Relaxed point defects in Ga3AlN4 (Pm)

Each is one defect in a periodic cell, named by the atoms that it adds and removes. Nearby atoms may have rearranged, and its site needn't be the most stable one. Unless it was free, the lattice is the bulk crystal's, which may come from another functional.

V in place of one Ga atom (Al8Ga23N32V, atomic moments summing to 1.8 μB), loosely relaxed in r2SCAN:
64
Lattice="-5.1353 6.3268 -5.4771 -5.1353 -6.3268 -5.4771 -5.1427 6.3268 5.4768" pbc="T T T"
N -8.319 -1.583 -8.272
N -8.308 1.583 -8.272
V -10.315 1.583 -8.24
Ga -7.709 0.003 -7.313
N -10.903 3.201 -7.293
Ga -7.709 3.164 -7.313
Ga -5.14 0.004 -5.478
Ga -10.271 3.172 -5.464
Ga -5.14 3.163 -5.478
N -8.308 0 -5.443
N -8.308 3.165 -5.442
N -13.448 6.327 -5.45
N -8.316 6.324 -5.45
N -5.835 -4.744 -4.629
Al -7.712 -1.581 -4.581
N -5.821 -1.579 -4.582
N -10.961 1.583 -4.581
Al -7.713 1.583 -4.579
N -5.823 1.583 -4.58
Al -12.853 4.747 -4.58
Al -7.712 4.748 -4.581
N -5.821 4.746 -4.582
N -10.963 4.751 -4.577
N -8.327 -1.577 -2.797
Ga -5.134 -1.565 -2.765
N -3.184 -1.578 -2.795
Ga -10.279 1.583 -2.764
N -8.327 1.583 -2.795
Ga -5.135 1.583 -2.766
N -3.184 1.583 -2.795
N -8.327 4.743 -2.798
Ga -5.134 4.732 -2.764
Ga -10.278 4.751 -2.763
Ga -10.264 7.91 -2.764
N -8.303 7.91 -2.797
Ga -7.712 0.004 -1.838
N -5.761 0.009 -1.836
Ga -2.572 0.002 -1.837
N -10.899 3.169 -1.845
Ga -7.712 3.163 -1.839
N -5.761 3.157 -1.836
Ga -2.572 3.165 -1.837
N -10.893 6.334 -1.837
Ga -7.719 6.316 -1.829
N -5.767 6.293 -1.816
N -10.893 9.486 -1.837
Ga -7.718 9.503 -1.829
Ga -5.145 0.002 -0.003
Ga -10.276 3.172 -0.015
N -8.312 3.166 0.028
Ga -5.144 3.165 -0.003
N -3.18 3.169 0.028
N -8.318 6.328 0.036
Ga -5.136 6.321 0.013
N -8.318 9.492 0.036
Al -7.717 1.583 0.896
N -5.821 1.583 0.9
Al -2.586 1.583 0.88
Al -7.717 4.746 0.897
N -5.827 4.742 0.9
Al -7.716 7.91 0.896
Ga -5.143 4.742 2.714
N -5.764 6.324 3.632
Ga -5.141 6.321 5.461

V in place of one Ga atom (Al8Ga23N32V, charge -2, atomic moments summing to 3.1 μB), loosely relaxed in r2SCAN:
64
Lattice="-5.1353 6.3268 -5.4771 -5.1353 -6.3268 -5.4771 -5.1427 6.3268 5.4768" pbc="T T T"
N -8.43 -1.738 -8.438
N -8.356 1.658 -8.313
Ga -10.251 1.59 -8.245
Ga -7.697 -3.066 -7.283
V -7.721 -0.18 -7.285
Ga -7.711 3.14 -7.323
N -10.896 3.168 -7.309
Ga -10.273 0.016 -5.453
Ga -10.271 3.162 -5.481
N -8.311 3.172 -5.444
N -8.319 6.327 -5.447
N -8.373 0.05 -5.273
N -5.829 -4.75 -4.594
Al -7.704 -1.562 -4.646
N -5.803 -1.582 -4.562
N -10.981 1.604 -4.573
Al -7.711 1.598 -4.562
N -5.809 1.596 -4.568
Al -12.855 4.748 -4.614
N -10.957 4.743 -4.59
Al -7.727 4.747 -4.588
N -5.853 4.75 -4.617
N -8.308 -1.596 -2.813
Ga -5.122 -1.581 -2.753
N -3.174 -1.562 -2.777
Ga -10.264 1.587 -2.768
N -8.315 1.609 -2.776
Ga -5.116 1.597 -2.75
N -3.17 1.597 -2.767
N -8.309 4.747 -2.799
Ga -5.168 4.727 -2.793
Ga -10.273 7.897 -2.761
N -8.302 7.899 -2.803
Ga -10.289 4.766 -2.749
Ga -7.713 0.001 -1.866
Ga -7.703 9.484 -1.862
N -5.758 0.007 -1.838
Ga -2.565 0.016 -1.837
N -10.875 3.155 -1.839
Ga -7.72 3.174 -1.819
N -5.779 3.161 -1.825
N -10.774 6.343 -1.824
Ga -7.712 6.328 -1.823
N -5.744 6.325 -1.832
N -10.894 9.494 -1.845
Ga -10.276 0.001 -0.014
N -8.318 0.004 -0.004
Ga -5.15 0.005 0
Ga -10.274 3.169 -0.001
N -8.311 3.172 0.037
Ga -5.15 3.162 0.004
Ga -10.273 6.329 -0.003
Ga -10.272 9.494 -0.014
N -8.311 9.478 -0.018
N -3.204 3.132 0.065
N -8.289 6.333 0.057
Al -7.723 1.564 0.924
N -5.833 1.58 0.895
Al -2.58 1.574 0.898
Al -7.718 4.746 0.915
N -5.836 4.743 0.901
Al -7.725 7.93 0.916
Ga -5.122 4.742 2.704
N -5.756 6.326 3.628

V in place of one Ga atom (Al8Ga23N32V, charge -1, atomic moments summing to 2.5 μB), loosely relaxed in r2SCAN:
64
Lattice="-5.1353 6.3268 -5.4771 -5.1353 -6.3268 -5.4771 -5.1427 6.3268 5.4768" pbc="T T T"
N -8.36 -1.693 -8.339
Ga -10.273 1.605 -8.258
N -8.36 1.696 -8.341
V -7.785 0.004 -7.345
N -10.901 3.171 -7.308
Ga -7.709 3.174 -7.319
Ga -10.259 0 -5.458
Ga -10.27 3.16 -5.48
N -13.454 6.328 -5.46
Ga -10.281 6.327 -5.475
N -8.306 3.162 -5.441
N -8.315 6.327 -5.448
N -8.327 0 -5.322
N -5.834 -4.745 -4.598
Al -7.707 -1.58 -4.561
N -5.813 -1.585 -4.57
N -10.966 1.588 -4.577
Al -7.707 1.581 -4.56
N -5.813 1.586 -4.57
N -10.951 4.739 -4.589
Al -7.718 4.746 -4.584
N -5.833 4.746 -4.597
Al -12.845 4.754 -4.579
N -8.323 -1.597 -2.776
Ga -5.133 -1.58 -2.757
N -3.184 -1.561 -2.793
Ga -10.272 1.588 -2.764
N -8.324 1.598 -2.776
Ga -5.133 1.582 -2.757
N -3.184 1.562 -2.793
Ga -5.137 4.723 -2.78
Ga -10.286 4.764 -2.758
N -8.313 4.753 -2.798
Ga -10.286 7.891 -2.758
N -8.313 7.901 -2.798
Ga -7.717 0.001 -1.841
N -5.763 0.001 -1.834
Ga -2.565 0.001 -1.834
N -10.896 3.164 -1.838
Ga -7.712 3.176 -1.834
N -5.765 3.157 -1.831
Ga -2.574 3.156 -1.842
N -10.854 6.328 -1.825
Ga -7.692 6.327 -1.835
N -5.724 6.328 -1.838
N -10.896 9.492 -1.838
Ga -7.712 9.479 -1.834
Ga -10.277 0.001 -0.006
Ga -10.273 3.167 -0.006
N -8.311 3.171 0.018
Ga -5.134 3.168 -0.003
N -3.171 3.166 0.036
Ga -10.279 6.327 -0.009
N -8.298 6.327 0.031
Ga -10.273 9.488 -0.006
N -8.311 9.483 0.019
Al -7.71 1.575 0.897
N -5.816 1.589 0.888
Al -2.583 1.583 0.892
Al -7.719 4.743 0.898
N -5.831 4.74 0.9
Al -7.718 7.912 0.898
Ga -5.136 4.741 2.713
N -5.759 6.328 3.636

V in place of one Ga atom (Al8Ga23N32V, charge +1, atomic moments summing to 0.9 μB), loosely relaxed in r2SCAN:
64
Lattice="-5.1353 6.3268 -5.4771 -5.1353 -6.3268 -5.4771 -5.1427 6.3268 5.4768" pbc="T T T"
N -8.313 -1.585 -8.277
N -8.38 1.572 -8.266
V -10.3 1.572 -8.233
N -10.886 3.151 -7.362
Ga -7.697 -0.025 -7.301
Ga -7.71 3.177 -7.303
Ga -10.267 3.163 -5.474
N -13.451 6.327 -5.45
Ga -10.257 0.006 -5.448
N -8.302 0.002 -5.446
N -8.312 3.166 -5.448
N -8.309 6.329 -5.45
Al -7.706 -1.581 -4.581
N -5.814 -1.571 -4.589
N -10.957 1.59 -4.586
Al -7.704 1.587 -4.58
N -5.814 1.586 -4.584
Al -12.847 4.746 -4.588
N -10.956 4.739 -4.596
N -5.82 4.749 -4.59
Al -7.711 4.75 -4.585
N -5.82 -4.719 -4.547
N -8.318 -1.577 -2.796
N -3.173 -1.579 -2.799
Ga -5.117 -1.546 -2.784
Ga -10.268 1.588 -2.764
N -8.319 1.587 -2.798
Ga -5.13 1.585 -2.768
N -3.18 1.584 -2.799
Ga -10.271 4.747 -2.772
N -8.313 4.749 -2.796
Ga -5.121 4.713 -2.787
Ga -10.273 7.913 -2.769
N -8.316 7.908 -2.795
N -5.716 6.338 -1.851
Ga -7.708 0.007 -1.84
N -5.757 0.004 -1.837
Ga -2.569 0.008 -1.838
N -10.894 3.167 -1.839
Ga -7.705 3.164 -1.839
N -5.754 3.166 -1.833
Ga -2.567 3.159 -1.837
N -10.895 6.334 -1.848
Ga -7.724 6.326 -1.838
N -10.904 9.488 -1.847
Ga -7.741 9.496 -1.835
Ga -10.27 -0.008 -0.008
Ga -5.14 0.005 -0.004
Ga -10.259 3.195 -0.021
N -8.305 3.166 0.031
Ga -5.136 3.164 0
N -3.169 3.167 0.03
Ga -10.271 6.339 -0.011
N -8.3 6.329 0.023
Ga -10.28 9.489 -0.01
N -8.312 9.493 0.027
Al -7.724 1.579 0.881
N -5.833 1.584 0.901
Al -2.602 1.583 0.89
Al -7.705 4.749 0.892
N -5.814 4.753 0.893
Al -7.713 7.913 0.895
Ga -5.139 4.752 2.718
N -5.76 6.339 3.647

Si in place of one N atom (Al8Ga24N31Si, charge -1), relaxed in r2SCAN:
64
Lattice="-5.1353 6.3268 -5.4771 -5.1353 -6.3268 -5.4771 -5.1427 6.3268 5.4768" pbc="T T T"
N -8.427 -1.624 -8.316
Ga -10.355 1.592 -8.281
N -8.428 1.624 -8.316
Ga -7.693 -3.133 -7.335
Ga -7.952 0.001 -7.318
N -10.897 3.145 -7.303
Ga -7.693 3.134 -7.335
Ga -12.825 3.187 -7.302
Ga -10.249 3.118 -5.513
N -8.289 3.139 -5.464
N -8.42 0 -5.389
N -13.43 6.327 -5.444
Ga -10.283 6.327 -5.448
N -8.314 6.327 -5.443
Ga -5.047 0 -5.248
N -10.963 4.681 -4.673
N -5.815 -4.748 -4.638
Al -7.709 -1.561 -4.573
N -10.958 1.595 -4.566
Al -7.71 1.562 -4.573
Al -12.855 4.733 -4.581
Al -7.683 4.732 -4.625
N -5.814 4.749 -4.638
N -5.823 -1.625 -4.475
N -5.822 1.625 -4.475
Ga -10.187 4.565 -2.882
Ga -10.188 8.088 -2.881
N -8.316 -1.567 -2.781
N -3.178 -1.584 -2.778
Ga -10.26 1.538 -2.766
N -8.316 1.567 -2.781
N -3.178 1.585 -2.777
N -8.228 4.684 -2.843
Ga -5.219 4.736 -2.804
N -8.229 7.97 -2.843
Ga -5.12 -1.605 -2.7
Ga -5.12 1.606 -2.7
N -10.892 3.075 -1.851
N -5.802 6.327 -1.854
N -10.892 9.579 -1.851
Ga -7.681 0 -1.826
N -5.737 0.001 -1.817
Ga -2.566 0.001 -1.833
Ga -7.69 3.14 -1.825
N -5.762 3.182 -1.826
Si -10.898 6.328 -1.825
Ga -7.796 6.327 -1.845
Ga -10.257 0.001 -0.022
Ga -10.282 3.191 -0.019
N -8.321 3.179 0.025
Ga -5.113 3.211 -0.036
N -3.154 3.189 0.013
Ga -5.223 6.327 0.001
Ga -10.282 9.462 -0.019
N -8.322 9.475 0.025
N -8.217 6.327 0.1
N -5.826 1.647 0.805
Al -7.719 1.595 0.896
Al -2.548 1.596 0.852
Al -7.696 4.727 0.921
N -5.822 4.733 0.911
Al -7.696 7.927 0.921
Ga -5.124 4.79 2.712
N -5.765 6.327 3.64

Si in place of one N atom (Al8Ga24N31Si, charge +1, atomic moments summing to 1.4 μB), relaxed in r2SCAN:
64
Lattice="-5.1353 6.3268 -5.4771 -5.1353 -6.3268 -5.4771 -5.1427 6.3268 5.4768" pbc="T T T"
N -8.426 -1.626 -8.308
Ga -10.352 1.6 -8.276
N -8.421 1.623 -8.306
Ga -7.714 -3.141 -7.332
Ga -8.049 -0.004 -7.304
Ga -7.713 3.141 -7.331
Ga -12.824 3.199 -7.295
N -10.899 3.167 -7.308
Ga -10.252 3.128 -5.513
N -8.297 3.147 -5.46
N -8.422 0 -5.384
N -13.431 6.327 -5.446
N -8.312 6.327 -5.45
Ga -4.989 0.002 -5.18
N -5.813 -4.746 -4.629
Al -7.727 -1.565 -4.576
N -10.958 1.604 -4.567
Al -7.729 1.566 -4.575
Al -12.868 4.742 -4.576
N -10.961 4.718 -4.628
Al -7.681 4.739 -4.634
N -5.816 4.746 -4.629
N -5.821 -1.6 -4.533
N -5.823 1.602 -4.533
Ga -10.127 4.514 -2.915
Ga -10.122 8.138 -2.913
N -8.32 -1.573 -2.785
N -3.179 -1.583 -2.788
Ga -10.262 1.542 -2.768
N -8.322 1.576 -2.784
N -3.18 1.582 -2.788
N -8.231 4.701 -2.831
Ga -5.22 4.726 -2.8
N -8.225 7.954 -2.832
Ga -5.119 -1.595 -2.711
Ga -5.12 1.597 -2.712
Ga -7.693 0.001 -1.83
N -5.747 0.001 -1.831
Ga -2.571 0 -1.839
N -10.896 3.128 -1.843
Ga -7.689 3.129 -1.817
N -5.766 3.16 -1.83
Si -10.976 6.327 -1.825
Ga -7.741 6.328 -1.847
N -5.777 6.327 -1.846
N -10.896 9.526 -1.843
Ga -10.254 0 -0.014
Ga -5.133 0.001 0.001
Ga -10.266 3.171 -0.008
N -8.315 3.17 0.027
Ga -5.115 3.2 -0.035
N -3.16 3.181 0.016
Ga -5.223 6.327 0.019
Ga -10.267 9.484 -0.008
N -8.315 9.484 0.026
N -8.226 6.327 0.075
N -5.823 1.611 0.85
Al -2.543 1.589 0.843
Al -7.73 1.584 0.902
Al -7.688 4.715 0.918
N -5.822 4.725 0.911
Al -7.69 7.94 0.918
Ga -5.125 4.784 2.71
N -5.766 6.327 3.643

Si in place of one N atom (Al8Ga24N31Si, charge +3), loosely relaxed in r2SCAN:
64
Lattice="-5.1353 6.3268 -5.4771 -5.1353 -6.3268 -5.4771 -5.1427 6.3268 5.4768" pbc="T T T"
N -8.455 1.645 -8.364
Ga -10.368 1.602 -8.276
N -8.289 -1.52 -8.236
Ga -7.904 3.188 -7.352
Ga -7.711 -3.136 -7.315
Ga -12.813 3.179 -7.286
N -10.892 3.182 -7.296
Ga -8.028 0.109 -7.241
Si -6.208 1.391 -6.518
Ga -10.294 3.15 -5.463
N -13.438 6.314 -5.453
N -8.314 6.314 -5.469
N -8.322 3.153 -5.444
N -8.45 -0.062 -5.335
N -5.843 1.54 -4.755
N -5.821 -4.764 -4.627
Al -7.747 -1.617 -4.573
N -5.832 -1.624 -4.598
N -10.958 1.586 -4.554
Al -7.707 4.745 -4.606
N -10.932 4.771 -4.559
N -5.816 4.77 -4.566
Al -7.865 1.543 -4.543
Al -12.811 4.792 -4.541
Ga -10.03 7.903 -3.013
N -8.335 -1.622 -2.77
Ga -5.156 -1.585 -2.767
N -3.203 -1.554 -2.813
N -8.338 1.574 -2.761
Ga -5.124 1.556 -2.768
N -3.195 1.598 -2.802
Ga -10.183 4.648 -2.807
N -8.276 4.739 -2.802
Ga -5.125 4.753 -2.75
N -8.188 7.904 -2.82
Ga -10.283 1.56 -2.748
N -5.78 -0.003 -1.885
N -5.753 3.141 -1.893
Ga -7.727 -0.018 -1.833
Ga -2.577 0.009 -1.848
Ga -7.697 3.144 -1.835
N -10.903 3.173 -1.835
Ga -7.646 6.299 -1.847
N -5.72 6.324 -1.818
N -10.904 9.307 -1.778
Ga -5.127 -0.025 -0.065
Ga -5.124 3.144 -0.057
Ga -10.252 0.005 -0.012
Ga -10.261 3.117 -0.014
N -3.18 3.141 0.016
N -8.308 3.161 0.008
Ga -10.037 6.079 0.016
N -8.182 6.302 0.046
Ga -5.232 6.292 0.06
N -8.258 9.51 0.065
Ga -10.138 9.633 0.094
Al -2.535 1.566 0.822
N -5.83 1.546 0.854
Al -7.742 1.576 0.873
Al -7.678 4.682 0.913
N -5.826 4.655 0.923
Al -7.685 7.919 0.923
Ga -5.125 4.735 2.698
N -5.77 6.28 3.641

Si in place of one N atom (Al8Ga24N31Si, atomic moments summing to 0.7 μB), loosely relaxed in r2SCAN:
64
Lattice="-5.1353 6.3268 -5.4771 -5.1353 -6.3268 -5.4771 -5.1427 6.3268 5.4768" pbc="T T T"
N -8.425 -1.621 -8.314
Ga -10.352 1.592 -8.282
N -8.422 1.618 -8.312
Ga -7.707 -3.13 -7.331
Ga -7.995 -0.003 -7.309
N -10.9 3.143 -7.306
Ga -7.706 3.13 -7.33
Ga -12.827 3.187 -7.296
Ga -10.25 3.114 -5.521
N -8.292 3.142 -5.459
N -8.42 0 -5.383
N -13.431 6.327 -5.447
N -8.314 6.327 -5.447
Ga -5.033 0.001 -5.223
N -10.966 4.696 -4.677
N -5.812 -4.746 -4.64
Al -7.713 -1.564 -4.567
N -10.957 1.603 -4.559
Al -7.714 1.565 -4.567
Al -12.863 4.737 -4.583
Al -7.679 4.737 -4.631
N -5.813 4.747 -4.64
N -5.822 -1.62 -4.481
N -5.822 1.622 -4.481
Ga -10.153 4.567 -2.949
Ga -10.149 8.085 -2.947
N -8.322 -1.575 -2.777
N -3.175 -1.589 -2.773
Ga -10.261 1.555 -2.761
N -8.323 1.576 -2.777
N -3.176 1.589 -2.773
N -8.235 4.702 -2.838
Ga -5.219 4.735 -2.805
N -8.232 7.954 -2.839
Ga -5.121 -1.605 -2.701
Ga -5.122 1.607 -2.701
N -10.891 3.149 -1.851
N -10.891 9.505 -1.852
Ga -7.688 0.001 -1.83
N -5.744 0.001 -1.829
Ga -2.571 0 -1.835
Ga -7.693 3.142 -1.818
N -5.768 3.185 -1.828
Si -10.933 6.329 -1.799
Ga -7.767 6.329 -1.829
N -5.79 6.327 -1.845
Ga -10.253 0 -0.021
Ga -5.143 0.001 0
Ga -10.274 3.195 -0.005
N -8.319 3.178 0.029
Ga -5.115 3.214 -0.044
N -3.156 3.186 0.017
Ga -5.221 6.327 0.02
Ga -10.275 9.46 -0.007
N -8.319 9.476 0.028
N -8.215 6.327 0.103
N -5.829 1.633 0.801
Al -2.543 1.591 0.845
Al -7.726 1.59 0.894
Al -7.693 4.724 0.926
N -5.822 4.726 0.919
Al -7.693 7.931 0.926
Ga -5.125 4.772 2.716
N -5.765 6.327 3.639

Si in place of one N atom (Al8Ga24N31Si, charge +2, atomic moments summing to 2 μB), relaxed in r2SCAN:
64
Lattice="-5.1353 6.3268 -5.4771 -5.1353 -6.3268 -5.4771 -5.1427 6.3268 5.4768" pbc="T T T"
N -8.385 -1.62 -8.301
Ga -10.353 1.616 -8.285
N -8.385 1.621 -8.301
Ga -8.19 0 -7.313
Ga -12.83 3.198 -7.293
N -10.901 3.165 -7.31
Ga -7.709 3.163 -7.32
Ga -10.25 3.125 -5.517
N -8.297 3.151 -5.457
N -8.309 6.327 -5.452
N -8.377 0 -5.403
N -13.432 6.327 -5.446
Ga -5.001 0 -5.152
N -5.815 -4.745 -4.623
Al -7.716 -1.582 -4.57
N -10.953 1.6 -4.567
Al -7.716 1.583 -4.57
Al -12.858 4.744 -4.593
N -10.958 4.718 -4.637
Al -7.685 4.745 -4.63
N -5.814 4.746 -4.623
N -5.817 -1.608 -4.532
N -5.817 1.608 -4.532
Ga -10.148 4.481 -2.931
Ga -10.148 8.175 -2.931
N -8.319 -1.574 -2.788
N -3.18 -1.582 -2.791
Ga -10.257 1.535 -2.764
N -8.319 1.575 -2.789
N -3.18 1.582 -2.791
N -8.255 4.716 -2.82
Ga -5.218 4.711 -2.807
N -8.255 7.938 -2.82
Ga -5.118 -1.594 -2.706
Ga -5.118 1.594 -2.707
Ga -7.691 0 -1.831
N -5.747 0.001 -1.831
Ga -2.57 0 -1.839
N -10.896 3.118 -1.837
Ga -7.695 3.13 -1.816
N -5.766 3.163 -1.833
Ga -2.573 3.164 -1.843
Si -10.989 6.326 -1.826
Ga -7.721 6.327 -1.844
N -5.74 6.327 -1.847
N -10.897 9.536 -1.837
Ga -10.254 0 -0.013
Ga -5.123 0 -0.006
Ga -10.26 3.166 -0.006
N -8.311 3.168 0.028
Ga -5.114 3.203 -0.04
N -3.161 3.177 0.02
Ga -5.224 6.327 0.034
Ga -10.26 9.488 -0.006
N -8.312 9.486 0.028
N -8.241 6.327 0.06
N -5.822 1.61 0.84
Al -2.55 1.582 0.847
Al -7.723 1.583 0.884
Al -7.691 4.714 0.916
N -5.818 4.728 0.911
Al -7.691 7.941 0.916
Ga -5.122 4.793 2.713
N -5.767 6.327 3.648

Fe in place of one Al atom (Al7FeGa24N32, charge -1, atomic moments summing to 3.7 μB), loosely relaxed in r2SCAN:
64
Lattice="-5.1353 6.3268 -5.4771 -5.1353 -6.3268 -5.4771 -5.1427 6.3268 5.4768" pbc="T T T"
N -8.323 -1.577 -8.274
Ga -10.266 1.582 -8.231
N -8.351 1.603 -8.143
Ga -7.714 0.012 -7.309
N -10.903 3.17 -7.305
Ga -7.704 3.172 -7.292
Ga -5.147 -3.15 -5.487
Ga -5.137 -0.002 -5.469
Ga -10.271 3.164 -5.477
Ga -5.134 3.167 -5.47
N -13.486 6.213 -5.536
Ga -10.268 6.322 -5.473
N -8.293 6.324 -5.456
N -8.314 -0.005 -5.429
N -8.312 3.177 -5.416
N -5.819 -4.745 -4.581
Al -7.719 -1.588 -4.587
N -5.837 -1.573 -4.57
N -10.96 1.58 -4.581
Al -7.719 1.583 -4.578
N -5.828 1.584 -4.578
Al -12.859 4.745 -4.59
N -10.965 4.738 -4.581
N -5.828 4.743 -4.572
Al -7.711 4.755 -4.573
N -8.332 -1.605 -2.817
Ga -5.138 -1.586 -2.763
N -3.185 -1.578 -2.795
Ga -10.275 1.582 -2.762
N -8.324 1.584 -2.794
Ga -5.147 1.583 -2.758
N -3.194 1.582 -2.795
Ga -10.282 4.748 -2.763
Ga -5.14 4.749 -2.759
N -8.333 4.762 -2.805
Ga -10.267 7.902 -2.755
N -8.306 7.908 -2.784
Ga -7.712 -0.018 -1.855
N -10.915 3.162 -1.851
N -5.754 -0.003 -1.838
Ga -2.572 0.001 -1.841
Ga -7.722 3.177 -1.829
N -5.763 3.166 -1.836
Ga -2.581 3.168 -1.843
N -10.9 6.322 -1.821
Ga -7.717 6.325 -1.825
N -5.77 6.323 -1.829
N -10.89 9.492 -1.826
Ga -7.715 9.492 -1.828
Ga -10.271 -0.007 -0.008
Ga -5.149 3.149 0.007
N -3.169 3.164 0.019
N -8.377 3.272 -0.032
N -8.318 6.345 0.042
Ga -5.14 6.322 -0.001
N -8.315 9.473 0.04
Fe -7.736 1.569 0.887
N -5.706 1.566 0.911
Al -2.58 1.583 0.897
Al -7.727 4.744 0.887
N -5.832 4.745 0.895
Al -7.715 7.909 0.902
Ga -5.144 4.742 2.71
N -5.77 6.327 3.631

Fe in place of one Al atom (Al7FeGa24N32, charge +1, atomic moments summing to 3.8 μB), relaxed in r2SCAN:
64
Lattice="-5.1353 6.3268 -5.4771 -5.1353 -6.3268 -5.4771 -5.1427 6.3268 5.4768" pbc="T T T"
N -8.323 -1.592 -8.268
N -8.365 1.582 -8.273
Ga -10.323 1.582 -8.233
Ga -7.708 -0.027 -7.313
N -10.903 3.168 -7.311
Ga -7.707 3.191 -7.312
Ga -5.164 -3.16 -5.466
Ga -10.279 0.008 -5.479
N -8.314 0.006 -5.453
Ga -5.142 0.006 -5.477
Ga -10.279 3.155 -5.479
N -8.314 3.158 -5.453
Ga -5.142 3.158 -5.477
Ga -10.267 6.296 -5.496
Ga -5.164 6.323 -5.466
N -13.448 6.294 -5.429
N -8.312 6.324 -5.441
N -5.832 -4.745 -4.578
Al -7.715 -1.576 -4.579
N -5.826 -1.575 -4.578
N -10.961 1.582 -4.574
Al -7.711 1.582 -4.581
N -5.823 1.582 -4.575
Al -12.84 4.709 -4.564
N -10.957 4.738 -4.576
Al -7.715 4.74 -4.58
N -5.825 4.739 -4.578
N -8.326 -1.573 -2.786
Ga -5.14 -1.582 -2.765
N -3.187 -1.571 -2.79
Ga -10.274 1.582 -2.76
N -8.322 1.581 -2.785
Ga -5.126 1.582 -2.763
N -3.177 1.582 -2.789
Ga -10.275 4.741 -2.76
N -8.326 4.736 -2.786
Ga -5.14 4.746 -2.765
N -8.337 7.908 -2.801
Ga -10.286 7.909 -2.748
Ga -7.69 3.159 -1.85
Ga -7.69 0.004 -1.85
N -5.754 0 -1.839
Ga -2.567 0.006 -1.828
N -10.89 3.163 -1.828
N -5.754 3.164 -1.839
Ga -2.567 3.157 -1.829
N -10.907 6.328 -1.843
Ga -7.721 6.324 -1.834
N -5.768 6.323 -1.833
N -10.907 9.489 -1.842
Ga -7.721 9.493 -1.833
N -8.311 3.195 0.049
Ga -5.131 3.194 -0.019
N -3.176 3.167 0.036
N -8.322 6.333 0.028
N -8.321 9.483 0.029
Fe -7.726 1.582 0.893
N -5.82 1.582 0.853
Al -2.59 1.582 0.895
Al -7.705 4.781 0.913
N -5.821 4.753 0.9
Al -7.718 7.908 0.898
Ga -5.14 4.75 2.717
N -5.755 6.328 3.649

Fe in place of one Al atom (Al7FeGa24N32, charge +3, atomic moments summing to 1.9 μB), relaxed in r2SCAN:
64
Lattice="-5.1353 6.3268 -5.4771 -5.1353 -6.3268 -5.4771 -5.1427 6.3268 5.4768" pbc="T T T"
N -8.283 1.583 -8.368
N -8.328 -1.586 -8.264
Ga -10.343 1.582 -8.25
Ga -7.679 -0.067 -7.289
Ga -12.845 3.168 -7.312
N -10.884 3.161 -7.316
Ga -7.679 3.231 -7.289
Ga -5.208 -3.172 -5.474
Ga -10.275 0.017 -5.482
N -8.312 0.006 -5.462
Ga -5.134 0.003 -5.467
Ga -10.275 3.147 -5.482
N -8.312 3.156 -5.462
Ga -5.133 3.161 -5.467
Ga -10.273 6.259 -5.513
N -8.335 6.332 -5.434
N -13.422 6.408 -5.404
N -5.847 -4.745 -4.579
Al -7.717 -1.578 -4.577
N -5.817 -1.583 -4.58
N -10.964 1.582 -4.58
Al -7.704 1.581 -4.595
N -5.816 1.582 -4.579
N -10.954 4.739 -4.573
Al -7.716 4.741 -4.577
N -5.816 4.747 -4.58
Al -12.824 4.705 -4.539
N -8.319 -1.568 -2.778
Ga -5.14 -1.584 -2.764
N -3.193 -1.576 -2.787
Ga -10.288 1.582 -2.771
N -8.335 1.582 -2.803
Ga -5.122 1.582 -2.771
N -3.18 1.581 -2.796
Ga -10.265 4.737 -2.755
N -8.318 4.731 -2.778
Ga -5.14 4.749 -2.764
N -8.347 7.908 -2.795
Ga -10.273 7.909 -2.683
Ga -7.684 0.022 -1.898
Ga -7.685 3.141 -1.897
N -5.76 0.006 -1.836
Ga -2.574 0.016 -1.83
Ga -2.574 3.147 -1.83
N -10.893 3.162 -1.831
N -5.761 3.158 -1.837
N -10.899 6.32 -1.836
Ga -7.71 6.322 -1.834
N -5.749 6.33 -1.839
N -10.899 9.497 -1.836
Ga -0.072 0.009 0.003
Ga -5.139 3.23 -0.036
N -3.2 3.157 0.043
N -8.316 6.31 0.024
N -8.315 9.506 0.024
N -8.288 3.082 0.074
Fe -7.734 1.581 0.902
N -5.968 1.581 0.905
Al -2.604 1.582 0.904
Al -7.689 4.785 0.938
N -5.819 4.752 0.905
Al -7.715 7.908 0.896
Ga -5.13 4.754 2.723
N -5.757 6.329 3.647

Fe in place of one Al atom (Al7FeGa24N32, charge -3, atomic moments summing to 3.6 μB), loosely relaxed in r2SCAN:
64
Lattice="-5.1353 6.3268 -5.4771 -5.1353 -6.3268 -5.4771 -5.1427 6.3268 5.4768" pbc="T T T"
N -8.31 -1.585 -8.268
Ga -10.239 1.578 -8.245
N -8.339 1.581 -8.207
Ga -7.704 0.024 -7.34
Ga -7.705 3.138 -7.335
N -10.899 3.163 -7.307
Ga -5.183 -3.145 -5.471
Ga -5.139 -0.004 -5.468
Ga -10.266 3.16 -5.482
Ga -5.136 3.167 -5.472
N -13.507 6.162 -5.488
Ga -15.402 6.322 -5.475
Ga -10.276 6.325 -5.468
N -8.319 -0.009 -5.442
N -8.31 3.169 -5.436
N -8.298 6.314 -5.428
N -5.843 -4.75 -4.58
Al -7.731 -1.574 -4.569
N -5.86 -1.56 -4.563
N -10.973 1.58 -4.592
Al -7.723 1.575 -4.6
N -5.834 1.583 -4.581
Al -12.846 4.729 -4.571
N -10.954 4.73 -4.573
Al -7.711 4.732 -4.563
N -5.835 4.738 -4.577
N -8.358 1.56 -2.853
N -8.323 -1.586 -2.796
Ga -5.14 -1.587 -2.76
N -3.186 -1.568 -2.773
Ga -10.288 1.575 -2.767
Ga -5.148 1.58 -2.753
N -3.19 1.578 -2.785
Ga -10.253 4.729 -2.751
N -8.306 4.708 -2.786
Ga -5.127 4.753 -2.768
Ga -10.273 7.894 -2.756
N -8.306 7.898 -2.766
Ga -7.715 0.041 -1.793
N -5.751 -0.01 -1.834
Ga -2.573 -0.002 -1.813
Ga -7.691 3.065 -1.754
N -10.924 3.152 -1.841
N -5.726 3.179 -1.846
Ga -2.586 3.167 -1.826
N -10.887 6.308 -1.82
Ga -7.711 6.298 -1.823
N -5.766 6.321 -1.832
N -10.889 9.488 -1.826
Ga -7.71 9.492 -1.826
Ga -5.154 3.141 0.006
N -3.165 3.167 0.044
N -8.452 3.421 -0.008
Ga -5.138 6.323 -0.007
N -8.316 9.47 0.049
N -8.321 6.371 0.053
Fe -7.712 1.717 0.564
N -5.687 1.565 0.916
Al -2.594 1.576 0.917
N -5.832 4.75 0.901
Al -7.723 4.799 0.923
Al -7.717 7.918 0.91
Ga -5.132 4.743 2.722
N -5.776 6.325 3.641
